Relaxed structures from a DFT study of a neutral In atom on Si's site in clean Si(001)-2×1, strained by −1.5% in its plane

They can include metastable forms and reference structures, such as a clean host or a free molecule. Learned potentials proposed many of the starting structures, and made any amorphous part.

A slab (H32InSi223, net moment 1 μB), relaxed in r2SCAN+rVV10 with the first 64 atoms held:
256
Lattice="15.1441 0 0 0 15.1441 0 0 0 32.5" pbc="T T F"
H 1.122 1.893 6
H 2.664 1.893 6
H 4.908 1.893 6
H 6.45 1.893 6
H 8.694 1.893 6
H 10.236 1.893 6
H 12.48 1.893 6
H 14.022 1.893 6
H 1.122 5.679 6
H 2.664 5.679 6
H 4.908 5.679 6
H 6.45 5.679 6
H 8.694 5.679 6
H 10.236 5.679 6
H 12.48 5.679 6
H 14.022 5.679 6
H 1.122 9.465 6
H 2.664 9.465 6
H 4.908 9.465 6
H 6.45 9.465 6
H 8.694 9.465 6
H 10.236 9.465 6
H 12.48 9.465 6
H 14.022 9.465 6
H 1.122 13.251 6
H 2.664 13.251 6
H 4.908 13.251 6
H 6.45 13.251 6
H 8.694 13.251 6
H 10.236 13.251 6
H 12.48 13.251 6
H 14.022 13.251 6
Si 0 1.893 6.98
Si 3.786 1.893 6.98
Si 7.572 1.893 6.98
Si 11.358 1.893 6.98
Si 0 5.679 6.98
Si 3.786 5.679 6.98
Si 7.572 5.679 6.98
Si 11.358 5.679 6.98
Si 0 9.465 6.98
Si 3.786 9.465 6.98
Si 7.572 9.465 6.98
Si 11.358 9.465 6.98
Si 0 13.251 6.98
Si 3.786 13.251 6.98
Si 7.572 13.251 6.98
Si 11.358 13.251 6.98
Si 0 0 8.354
Si 3.786 0 8.354
Si 7.572 0 8.354
Si 11.358 0 8.354
Si 0 3.786 8.354
Si 3.786 3.786 8.354
Si 7.572 3.786 8.354
Si 11.358 3.786 8.354
Si 0 7.572 8.354
Si 3.786 7.572 8.354
Si 7.572 7.572 8.354
Si 11.358 7.572 8.354
Si 0 11.358 8.354
Si 3.786 11.358 8.354
Si 7.572 11.358 8.354
Si 11.358 11.358 8.354
Si 1.893 0 9.724
Si 5.679 0 9.73
Si 9.465 0 9.723
Si 13.251 0 9.73
Si 1.893 3.786 9.723
Si 5.679 3.787 9.729
Si 9.465 3.786 9.722
Si 13.25 3.787 9.729
Si 1.893 7.572 9.723
Si 5.679 7.572 9.729
Si 9.465 7.572 9.722
Si 13.251 7.572 9.729
Si 1.893 11.358 9.723
Si 5.679 11.358 9.729
Si 9.465 11.358 9.722
Si 13.25 11.357 9.729
Si 1.893 1.893 11.095
Si 5.68 1.894 11.105
Si 9.465 1.894 11.092
Si 13.25 1.895 11.105
Si 1.894 5.679 11.093
Si 5.68 5.679 11.106
Si 9.465 5.679 11.092
Si 13.25 5.679 11.106
Si 1.894 9.465 11.093
Si 5.68 9.465 11.106
Si 9.465 9.465 11.092
Si 13.25 9.465 11.106
Si 13.25 13.25 11.105
Si 1.893 13.251 11.095
Si 5.68 13.25 11.106
Si 9.465 13.25 11.092
Si 0.005 1.896 12.473
Si 3.781 1.895 12.474
Si 7.58 1.894 12.473
Si 11.349 1.895 12.473
Si 0.007 5.68 12.472
Si 3.78 5.68 12.474
Si 7.581 5.679 12.474
Si 11.349 5.68 12.473
Si 0.007 9.464 12.472
Si 3.78 9.465 12.474
Si 7.58 9.464 12.474
Si 11.349 9.465 12.473
Si 0.006 13.248 12.473
Si 7.581 13.249 12.474
Si 11.349 13.25 12.473
Si 3.781 13.25 12.474
Si 0.003 -0.001 13.842
Si 3.776 0 13.846
Si 7.582 0 13.845
Si 11.34 0 13.845
Si 0.015 3.789 13.849
Si 3.78 3.788 13.849
Si 7.59 3.787 13.849
Si 11.347 3.788 13.849
Si 0.007 7.572 13.847
Si 3.772 7.572 13.849
Si 7.582 7.572 13.849
Si 11.339 7.572 13.848
Si 0.015 11.354 13.849
Si 3.78 11.357 13.849
Si 7.59 11.356 13.849
Si 11.347 11.357 13.848
Si 1.887 0 15.231
Si 5.681 0 15.199
Si 9.46 0 15.246
Si 13.242 0 15.194
Si 1.898 3.79 15.246
Si 5.686 3.789 15.199
Si 13.253 3.791 15.198
Si 1.888 7.572 15.244
Si 5.677 7.572 15.2
Si 13.244 7.572 15.196
Si 1.898 11.354 15.246
Si 5.686 11.355 15.199
Si 13.253 11.353 15.198
Si 9.469 3.789 15.251
Si 9.459 7.572 15.251
Si 9.469 11.355 15.251
Si 1.892 1.888 16.616
Si 5.687 1.895 16.562
Si 9.465 1.893 16.631
Si 13.248 1.895 16.557
Si 1.895 5.683 16.633
Si 5.683 5.681 16.566
Si 9.462 5.681 16.64
Si 13.243 5.684 16.565
Si 1.895 9.461 16.632
Si 5.683 9.463 16.567
Si 9.462 9.463 16.639
Si 13.243 9.461 16.565
Si 5.687 13.248 16.562
Si 13.248 13.249 16.556
Si 1.892 13.256 16.616
Si 9.465 13.251 16.631
Si 3.818 1.886 17.953
Si 7.543 1.9 17.978
Si 11.394 1.896 17.969
Si 15.11 1.888 17.957
Si 3.825 5.685 17.974
Si 7.536 5.682 17.984
Si 11.389 5.687 17.983
Si 15.106 5.68 17.965
Si 3.825 9.459 17.974
Si 7.536 9.462 17.984
Si 11.389 9.456 17.983
Si 15.106 9.465 17.966
Si 7.543 13.245 17.978
Si 11.394 13.247 17.969
Si 3.818 13.258 17.952
Si 15.11 13.257 17.957
Si 3.866 0 19.333
Si 7.542 0 19.344
Si 11.447 0 19.336
Si 15.114 0 19.337
Si 3.811 3.776 19.322
Si 11.386 3.788 19.348
Si 15.069 3.779 19.327
Si 15.106 7.572 19.34
Si 3.811 11.369 19.322
Si 11.386 11.355 19.348
Si 15.068 11.366 19.327
Si 7.502 3.791 19.362
Si 3.879 7.572 19.363
Si 7.537 7.572 19.367
Si 11.415 7.572 19.377
Si 7.502 11.353 19.362
Si 1.923 0 20.596
Si 9.504 -0.001 20.593
Si 1.865 3.783 20.591
Si 9.449 3.809 20.636
Si 1.917 7.572 20.599
Si 9.449 11.334 20.637
Si 1.865 11.363 20.591
Si 9.472 7.571 20.663
Si 5.705 0 20.818
Si 13.286 0 20.822
Si 5.63 3.772 20.806
Si 13.232 3.772 20.805
Si 13.278 7.572 20.83
Si 5.63 11.372 20.805
Si 13.232 11.372 20.805
Si 5.718 7.573 20.864
Si 1.894 1.894 21.946
Si 9.475 1.889 21.949
Si 1.886 5.676 21.943
Si 1.886 9.47 21.942
Si 1.894 13.251 21.947
Si 9.475 13.254 21.949
Si 9.417 5.685 22.03
Si 9.417 9.457 22.031
Si 5.674 1.888 22.232
Si 13.255 1.892 22.235
Si 5.663 5.637 22.237
Si 13.27 5.657 22.215
Si 5.663 9.508 22.237
Si 13.269 9.487 22.214
Si 5.673 13.257 22.232
Si 13.255 13.252 22.236
Si 3.684 1.782 23.504
Si 11.266 1.773 23.506
Si 0.103 2.003 23.5
Si 7.676 1.962 23.485
Si 7.607 5.413 23.53
Si 0.101 5.556 23.5
Si 11.306 5.732 23.508
Si 3.674 5.783 23.494
Si 3.673 9.364 23.492
Si 11.305 9.413 23.508
Si 0.101 9.585 23.498
Si 7.607 9.73 23.531
Si 0.103 13.138 23.501
Si 7.676 13.18 23.485
Si 3.684 13.365 23.505
Si 11.266 13.372 23.506
Si 8.589 -0.001 24.211
Si 2.782 3.783 24.245
Si 0.98 7.57 24.233
Si 2.783 11.364 24.246
Si 0.993 15.143 24.242
Si 10.335 3.752 24.252
Si 10.335 11.394 24.252
In 8.252 7.572 24.644
Si 10.855 7.573 24.868
Si 3.203 0.002 25
Si 10.791 0.001 25.014
Si 8.132 3.677 25.026
Si 0.572 3.779 25.006
Si 3.195 7.574 24.981
Si 0.572 11.361 25.005
Si 8.132 11.466 25.027

A slab (H32InSi223, net moment 1 μB), relaxed in r2SCAN+rVV10 with the first 64 atoms held:
256
Lattice="15.1441 0 0 0 15.1441 0 0 0 32.5" pbc="T T F"
H 1.122 1.893 6
H 2.664 1.893 6
H 4.908 1.893 6
H 6.45 1.893 6
H 8.694 1.893 6
H 10.236 1.893 6
H 12.48 1.893 6
H 14.022 1.893 6
H 1.122 5.679 6
H 2.664 5.679 6
H 4.908 5.679 6
H 6.45 5.679 6
H 8.694 5.679 6
H 10.236 5.679 6
H 12.48 5.679 6
H 14.022 5.679 6
H 1.122 9.465 6
H 2.664 9.465 6
H 4.908 9.465 6
H 6.45 9.465 6
H 8.694 9.465 6
H 10.236 9.465 6
H 12.48 9.465 6
H 14.022 9.465 6
H 1.122 13.251 6
H 2.664 13.251 6
H 4.908 13.251 6
H 6.45 13.251 6
H 8.694 13.251 6
H 10.236 13.251 6
H 12.48 13.251 6
H 14.022 13.251 6
Si 0 1.893 6.98
Si 3.786 1.893 6.98
Si 7.572 1.893 6.98
Si 11.358 1.893 6.98
Si 0 5.679 6.98
Si 3.786 5.679 6.98
Si 7.572 5.679 6.98
Si 11.358 5.679 6.98
Si 0 9.465 6.98
Si 3.786 9.465 6.98
Si 7.572 9.465 6.98
Si 11.358 9.465 6.98
Si 0 13.251 6.98
Si 3.786 13.251 6.98
Si 7.572 13.251 6.98
Si 11.358 13.251 6.98
Si 0 0 8.354
Si 3.786 0 8.354
Si 7.572 0 8.354
Si 11.358 0 8.354
Si 0 3.786 8.354
Si 3.786 3.786 8.354
Si 7.572 3.786 8.354
Si 11.358 3.786 8.354
Si 0 7.572 8.354
Si 3.786 7.572 8.354
Si 7.572 7.572 8.354
Si 11.358 7.572 8.354
Si 0 11.358 8.354
Si 3.786 11.358 8.354
Si 7.572 11.358 8.354
Si 11.358 11.358 8.354
Si 1.893 0 9.723
Si 5.679 0 9.729
Si 9.465 0 9.722
Si 13.251 0 9.73
Si 1.893 3.786 9.724
Si 5.68 3.787 9.729
Si 9.465 3.786 9.722
Si 13.251 3.787 9.729
Si 1.893 7.572 9.723
Si 5.679 7.572 9.729
Si 9.465 7.572 9.722
Si 13.251 7.572 9.729
Si 1.893 11.358 9.724
Si 5.68 11.357 9.729
Si 9.465 11.358 9.722
Si 13.251 11.357 9.729
Si 1.893 1.893 11.095
Si 5.681 1.894 11.105
Si 9.465 1.893 11.092
Si 13.249 1.894 11.105
Si 1.893 5.679 11.094
Si 5.68 5.679 11.106
Si 9.465 5.679 11.093
Si 13.25 5.679 11.106
Si 1.893 9.465 11.094
Si 5.68 9.465 11.106
Si 9.465 9.465 11.092
Si 13.25 9.465 11.106
Si 1.894 13.252 11.095
Si 5.681 13.25 11.105
Si 9.465 13.251 11.092
Si 13.249 13.25 11.105
Si 0.005 1.894 12.472
Si 3.782 1.894 12.473
Si 7.581 1.894 12.473
Si 11.349 1.894 12.473
Si 0.006 5.679 12.473
Si 3.78 5.68 12.474
Si 7.581 5.679 12.474
Si 11.349 5.68 12.474
Si 0.006 9.465 12.473
Si 3.78 9.465 12.474
Si 7.581 9.464 12.474
Si 11.349 9.465 12.474
Si 0.005 13.25 12.472
Si 7.581 13.25 12.473
Si 3.782 13.251 12.473
Si 11.349 13.251 12.473
Si 0.008 0 13.843
Si 3.785 0.001 13.847
Si 7.59 0 13.845
Si 11.347 0 13.846
Si 0.006 3.786 13.848
Si 3.772 3.787 13.847
Si 7.582 3.786 13.848
Si 11.339 3.787 13.848
Si 0.014 7.572 13.848
Si 3.781 7.572 13.849
Si 7.591 7.572 13.849
Si 11.348 7.572 13.849
Si 0.006 11.357 13.848
Si 3.772 11.358 13.847
Si 7.582 11.357 13.848
Si 11.339 11.358 13.848
Si 1.895 0 15.229
Si 5.693 0 15.201
Si 9.469 0 15.248
Si 13.249 0 15.199
Si 1.889 3.787 15.243
Si 5.677 3.788 15.198
Si 13.243 3.786 15.197
Si 1.898 7.572 15.243
Si 5.689 7.572 15.2
Si 13.254 7.572 15.198
Si 1.889 11.357 15.243
Si 5.677 11.356 15.198
Si 13.243 11.358 15.197
Si 9.46 3.788 15.251
Si 9.47 7.572 15.251
Si 9.46 11.357 15.251
Si 1.889 1.886 16.615
Si 5.686 1.896 16.564
Si 9.463 1.892 16.633
Si 13.241 1.894 16.563
Si 1.895 5.68 16.627
Si 5.687 5.679 16.566
Si 9.466 5.68 16.638
Si 13.247 5.678 16.562
Si 1.895 9.464 16.627
Si 5.687 9.465 16.565
Si 9.466 9.464 16.638
Si 13.247 9.466 16.562
Si 5.686 13.248 16.564
Si 13.241 13.25 16.563
Si 1.889 13.258 16.615
Si 9.463 13.252 16.633
Si 3.816 1.884 17.952
Si 7.541 1.901 17.981
Si 11.385 1.897 17.98
Si 15.108 1.887 17.956
Si 3.825 5.678 17.967
Si 7.541 5.683 17.984
Si 11.394 5.679 17.979
Si 15.109 5.679 17.963
Si 3.825 9.465 17.966
Si 7.541 9.462 17.984
Si 11.394 9.464 17.979
Si 15.109 9.466 17.963
Si 7.541 13.244 17.981
Si 11.385 13.246 17.98
Si 3.815 13.259 17.952
Si 15.108 13.258 17.956
Si 3.811 0 19.335
Si 7.483 0 19.346
Si 11.382 0 19.349
Si 15.058 0 19.338
Si 3.859 3.772 19.322
Si 15.116 3.777 19.325
Si 3.83 7.572 19.342
Si 15.067 7.572 19.334
Si 3.858 11.371 19.322
Si 15.115 11.367 19.325
Si 7.554 3.794 19.365
Si 11.426 3.79 19.36
Si 7.504 7.572 19.367
Si 11.39 7.572 19.355
Si 7.554 11.351 19.365
Si 11.426 11.354 19.36
Si 1.859 0 20.597
Si 9.425 0 20.606
Si 1.92 3.781 20.59
Si 1.871 7.572 20.591
Si 9.45 7.572 20.64
Si 1.919 11.363 20.59
Si 9.498 3.821 20.659
Si 9.498 11.323 20.659
Si 5.636 0 20.823
Si 13.218 0 20.824
Si 5.692 3.766 20.803
Si 13.292 3.77 20.808
Si 5.653 7.572 20.837
Si 13.232 7.572 20.821
Si 5.692 11.378 20.803
Si 13.292 11.374 20.808
Si 1.889 1.893 21.948
Si 1.893 5.677 21.936
Si 1.893 9.468 21.937
Si 1.89 13.25 21.947
Si 9.455 1.893 21.968
Si 9.46 5.723 22.041
Si 9.46 9.421 22.041
Si 9.455 13.251 21.968
Si 5.673 1.889 22.24
Si 13.251 1.889 22.239
Si 5.646 5.646 22.21
Si 13.276 5.659 22.208
Si 5.646 9.499 22.21
Si 13.276 9.485 22.208
Si 5.673 13.255 22.24
Si 13.251 13.255 22.239
Si 7.655 1.734 23.524
Si 0.099 1.778 23.505
Si 3.679 2.006 23.503
Si 11.26 1.994 23.51
Si 3.673 5.558 23.495
Si 11.327 5.559 23.515
Si 7.594 5.654 23.509
Si 0.108 5.785 23.488
Si 0.107 9.357 23.488
Si 7.594 9.489 23.509
Si 3.674 9.588 23.496
Si 11.328 9.585 23.515
Si 3.679 13.14 23.503
Si 11.26 13.151 23.51
Si 0.1 13.364 23.504
Si 7.655 13.409 23.524
Si 2.794 0.001 24.247
Si 8.571 3.714 24.211
Si 0.993 3.782 24.243
Si 2.797 7.573 24.23
Si 0.994 11.36 24.242
Si 8.571 11.429 24.211
Si 10.35 0 24.257
Si 10.671 7.573 24.404
Si 0.583 -0.001 25.001
Si 8.139 -0.001 25.046
Si 3.202 3.785 25.003
Si 10.779 3.778 24.997
Si 0.583 7.571 24.98
Si 3.202 11.361 25.004
Si 10.779 11.367 24.997
In 8.171 7.572 25.188

A slab (H32InSi223, net moment 1 μB), relaxed in r2SCAN+rVV10 with the first 64 atoms held:
256
Lattice="15.1441 0 0 0 15.1441 0 0 0 32.5" pbc="T T F"
H 1.122 1.893 6
H 2.664 1.893 6
H 4.908 1.893 6
H 6.45 1.893 6
H 8.694 1.893 6
H 10.236 1.893 6
H 12.48 1.893 6
H 14.022 1.893 6
H 1.122 5.679 6
H 2.664 5.679 6
H 4.908 5.679 6
H 6.45 5.679 6
H 8.694 5.679 6
H 10.236 5.679 6
H 12.48 5.679 6
H 14.022 5.679 6
H 1.122 9.465 6
H 2.664 9.465 6
H 4.908 9.465 6
H 6.45 9.465 6
H 8.694 9.465 6
H 10.236 9.465 6
H 12.48 9.465 6
H 14.022 9.465 6
H 1.122 13.251 6
H 2.664 13.251 6
H 4.908 13.251 6
H 6.45 13.251 6
H 8.694 13.251 6
H 10.236 13.251 6
H 12.48 13.251 6
H 14.022 13.251 6
Si 0 1.893 6.98
Si 3.786 1.893 6.98
Si 7.572 1.893 6.98
Si 11.358 1.893 6.98
Si 0 5.679 6.98
Si 3.786 5.679 6.98
Si 7.572 5.679 6.98
Si 11.358 5.679 6.98
Si 0 9.465 6.98
Si 3.786 9.465 6.98
Si 7.572 9.465 6.98
Si 11.358 9.465 6.98
Si 0 13.251 6.98
Si 3.786 13.251 6.98
Si 7.572 13.251 6.98
Si 11.358 13.251 6.98
Si 0 0 8.354
Si 3.786 0 8.354
Si 7.572 0 8.354
Si 11.358 0 8.354
Si 0 3.786 8.354
Si 3.786 3.786 8.354
Si 7.572 3.786 8.354
Si 11.358 3.786 8.354
Si 0 7.572 8.354
Si 3.786 7.572 8.354
Si 7.572 7.572 8.354
Si 11.358 7.572 8.354
Si 0 11.358 8.354
Si 3.786 11.358 8.354
Si 7.572 11.358 8.354
Si 11.358 11.358 8.354
Si 1.894 0 9.722
Si 5.68 -0.001 9.729
Si 9.465 0 9.722
Si 13.251 -0.001 9.729
Si 1.893 3.787 9.722
Si 5.679 3.786 9.729
Si 9.465 3.786 9.722
Si 13.25 3.786 9.729
Si 1.893 7.572 9.723
Si 5.68 7.571 9.73
Si 9.465 7.572 9.722
Si 13.251 7.571 9.73
Si 1.893 11.361 9.725
Si 5.68 11.358 9.73
Si 9.465 11.358 9.723
Si 13.25 11.357 9.729
Si 1.894 1.894 11.091
Si 5.681 1.893 11.104
Si 9.465 1.894 11.091
Si 13.249 1.893 11.104
Si 1.893 5.679 11.096
Si 5.68 5.678 11.107
Si 9.464 5.679 11.093
Si 13.25 5.678 11.107
Si 1.894 9.465 11.093
Si 5.681 9.464 11.105
Si 9.465 9.465 11.093
Si 13.25 9.464 11.106
Si 1.893 13.255 11.098
Si 5.681 13.251 11.106
Si 9.464 13.252 11.092
Si 13.248 13.251 11.105
Si 0.008 1.893 12.467
Si 3.781 1.894 12.469
Si 7.581 1.893 12.472
Si 11.348 1.895 12.472
Si 0.005 5.677 12.475
Si 3.78 5.677 12.475
Si 7.581 5.677 12.475
Si 11.348 5.678 12.474
Si 0.007 9.463 12.472
Si 3.78 9.463 12.472
Si 7.581 9.463 12.474
Si 11.349 9.465 12.474
Si 0.003 13.256 12.475
Si 3.783 13.251 12.477
Si 7.581 13.252 12.476
Si 11.347 13.254 12.473
Si 3.777 0.005 13.847
Si 7.582 0.003 13.849
Si 11.336 0.004 13.848
Si 15.141 0.007 13.848
Si 0.015 3.78 13.846
Si 3.781 3.782 13.848
Si 7.59 3.784 13.849
Si 11.346 3.786 13.85
Si 0.005 7.57 13.848
Si 3.773 7.571 13.847
Si 7.581 7.57 13.849
Si 11.338 7.572 13.847
Si 0.021 11.359 13.842
Si 3.784 11.355 13.848
Si 7.591 11.357 13.847
Si 11.348 11.361 13.846
Si 5.681 0.01 15.203
Si 13.232 0.025 15.204
Si 1.898 3.773 15.242
Si 5.687 3.782 15.2
Si 13.254 3.785 15.196
Si 1.889 7.563 15.241
Si 5.677 7.569 15.199
Si 13.24 7.575 15.197
Si 1.902 11.35 15.243
Si 5.69 11.354 15.199
Si 9.47 11.359 15.249
Si 13.259 11.37 15.186
Si 1.887 15.135 15.23
Si 9.458 0.009 15.253
Si 9.468 3.786 15.254
Si 9.46 7.57 15.251
Si 13.249 9.48 16.548
Si 13.26 13.267 16.547
Si 1.885 1.871 16.618
Si 5.69 1.899 16.581
Si 9.459 1.899 16.649
Si 13.214 1.914 16.589
Si 1.894 5.666 16.621
Si 5.681 5.674 16.563
Si 9.461 5.678 16.639
Si 13.249 5.676 16.556
Si 1.898 9.453 16.624
Si 5.691 9.459 16.567
Si 9.466 9.465 16.635
Si 1.903 13.248 16.619
Si 5.683 13.253 16.554
Si 9.467 13.256 16.629
Si 3.811 1.854 17.957
Si 7.546 1.911 18.01
Si 11.356 1.942 18.031
Si 15.098 1.878 17.955
Si 3.819 5.649 17.963
Si 7.532 5.674 17.982
Si 11.396 5.68 17.97
Si 15.109 5.67 17.957
Si 3.827 9.437 17.964
Si 7.546 9.454 17.987
Si 11.4 9.49 17.966
Si 15.106 9.463 17.952
Si 3.828 13.236 17.964
Si 7.536 13.256 17.966
Si 11.406 13.281 17.951
Si 15.12 13.256 17.952
Si 3.791 3.739 19.319
Si 15.047 3.768 19.317
Si 3.878 7.538 19.336
Si 11.47 7.583 19.316
Si 15.117 7.569 19.322
Si 3.826 11.336 19.326
Si 7.497 11.364 19.339
Si 11.403 11.4 19.325
Si 15.083 11.361 19.316
Si 15.116 15.137 19.34
Si 11.435 0.012 19.354
Si 7.489 3.811 19.4
Si 11.31 3.853 19.431
Si 7.559 7.556 19.367
Si 3.878 15.117 19.353
Si 7.542 15.14 19.356
Si 9.491 0.057 20.62
Si 1.84 3.757 20.583
Si 1.921 7.567 20.582
Si 9.549 7.624 20.585
Si 1.876 11.345 20.588
Si 9.451 11.465 20.583
Si 1.927 15.136 20.602
Si 5.6 3.723 20.812
Si 13.217 3.768 20.807
Si 9.364 3.983 20.779
Si 5.711 7.515 20.83
Si 13.296 7.558 20.814
Si 5.649 11.321 20.812
Si 13.245 11.375 20.789
Si 5.721 15.105 20.848
Si 13.287 15.133 20.825
Si 9.466 1.972 21.948
Si 1.824 5.663 21.904
Si 1.914 9.454 21.945
Si 9.486 9.55 21.857
Si 1.901 13.235 21.938
Si 1.897 1.882 21.963
Si 9.462 13.319 22.011
Si 13.258 1.884 22.226
Si 5.566 5.596 22.203
Si 13.299 5.646 22.217
Si 9.463 5.955 22.201
Si 5.684 9.419 22.21
Si 13.314 9.479 22.179
Si 5.69 13.191 22.249
Si 13.263 13.237 22.239
Si 5.696 1.849 22.266
Si 3.589 5.75 23.427
Si 7.728 9.396 23.365
Si 11.311 9.453 23.383
Si 3.695 1.743 23.528
Si 7.731 1.775 23.494
Si 11.264 1.771 23.473
Si 0.096 1.994 23.511
Si 0.1 5.545 23.502
Si 3.707 9.309 23.504
Si 0.123 9.576 23.495
Si 0.116 13.124 23.493
Si 3.686 13.317 23.494
Si 11.285 13.363 23.537
Si 11.383 5.665 23.552
Si 7.64 12.929 23.58
In 7.223 5.114 24.111
Si 8.433 7.304 24.123
Si 2.764 3.741 24.236
Si 0.988 7.558 24.227
Si 2.803 11.309 24.241
Si 10.345 11.369 24.235
Si 8.611 14.9 24.186
Si 0.992 15.132 24.244
Si 10.35 3.713 24.31
Si 10.686 7.587 24.633
Si 10.798 0.001 25.014
Si 0.561 3.769 25.011
Si 3.199 7.513 24.972
Si 8.147 11.104 24.986
Si 0.592 11.347 25.002
Si 3.202 15.096 24.998
Si 8.323 3.194 25.341
